Relaxed structures: P63/mmc MnTe(10-10) on I41/amd ZrSiO4(100)

3 cells of MnTe(10-10) on 2 of ZrSiO4(100), with [0001] along [010]; the film is strained by +0.5% and −2.9% in the plane and +1.1% along its normal. The learned potential PET-MAD placed the film on the substrate, for up to three pairs of terminations. DFT then relaxed up to 6 Å on each side of the interface, with the rest of the substrate held and the rest of the film rigid, and the same atoms of each slab alone.

The strained slab of P63/mmc MnTe(10-10) alone (42 Mn and 42 Te atoms), relaxed in r2SCAN+rVV10:
84
Lattice="0 6.6055 0 -11.9793 0 0 0 0 38.4" pbc="T T F"
Te -9.656 1.657 7.053
Te -5.662 1.657 7.053
Te -1.67 1.657 7.053
Mn -11.653 0.204 8.424
Mn -7.659 0.204 8.424
Mn -3.667 0.205 8.424
Mn -11.653 3.109 8.424
Mn -7.66 3.109 8.424
Mn -3.667 3.109 8.424
Te -9.658 4.959 9.427
Te -5.665 4.959 9.427
Te -1.671 4.959 9.427
Te -11.655 1.656 10.841
Te -7.662 1.656 10.841
Te -3.669 1.656 10.841
Mn -9.66 3.348 11.954
Mn -5.667 3.348 11.954
Mn -1.673 3.348 11.954
Mn -9.659 6.571 11.955
Mn -5.666 6.571 11.955
Mn -1.673 6.571 11.955
Te -11.656 4.958 13.212
Te -7.663 4.958 13.212
Te -3.67 4.958 13.212
Te -9.66 1.656 14.385
Te -5.667 1.656 14.385
Te -1.673 1.656 14.385
Mn -11.656 0.004 15.599
Mn -7.663 0.004 15.599
Mn -3.67 0.004 15.599
Mn -11.656 3.307 15.599
Mn -7.663 3.307 15.599
Mn -3.67 3.307 15.599
Te -9.66 4.958 16.812
Te -5.666 4.958 16.812
Te -1.673 4.958 16.812
Te -11.656 1.656 17.986
Te -7.663 1.656 17.986
Te -3.67 1.656 17.986
Mn -9.66 0.004 19.2
Mn -5.667 0.004 19.2
Mn -1.673 0.004 19.2
Mn -9.66 3.307 19.199
Mn -5.667 3.307 19.199
Mn -1.673 3.307 19.199
Te -11.656 4.958 20.413
Te -7.663 4.958 20.413
Te -3.67 4.958 20.413
Te -9.66 1.656 21.587
Te -5.667 1.656 21.587
Te -1.673 1.656 21.587
Mn -11.656 0.004 22.8
Mn -7.663 0.004 22.8
Mn -3.67 0.004 22.8
Mn -11.656 3.307 22.8
Mn -7.663 3.307 22.8
Mn -3.67 3.307 22.8
Te -9.66 4.958 24.014
Te -5.666 4.958 24.014
Te -1.673 4.958 24.014
Te -11.656 1.656 25.187
Te -7.663 1.656 25.187
Te -3.67 1.656 25.187
Mn -9.662 0.025 26.459
Mn -5.669 0.025 26.459
Mn -1.676 0.025 26.459
Mn -9.66 3.293 26.456
Mn -5.667 3.293 26.456
Mn -1.674 3.293 26.456
Te -11.656 4.958 27.644
Te -7.663 4.958 27.644
Te -3.67 4.958 27.644
Te -9.657 1.657 29.033
Te -5.664 1.657 29.033
Te -1.671 1.657 29.033
Mn -11.651 3.471 30.121
Mn -7.658 3.471 30.121
Mn -3.665 3.471 30.121
Mn -11.65 6.448 30.119
Mn -7.657 6.448 30.119
Mn -3.664 6.448 30.119
Te -9.651 4.96 31.542
Te -5.658 4.96 31.542
Te -1.665 4.96 31.542
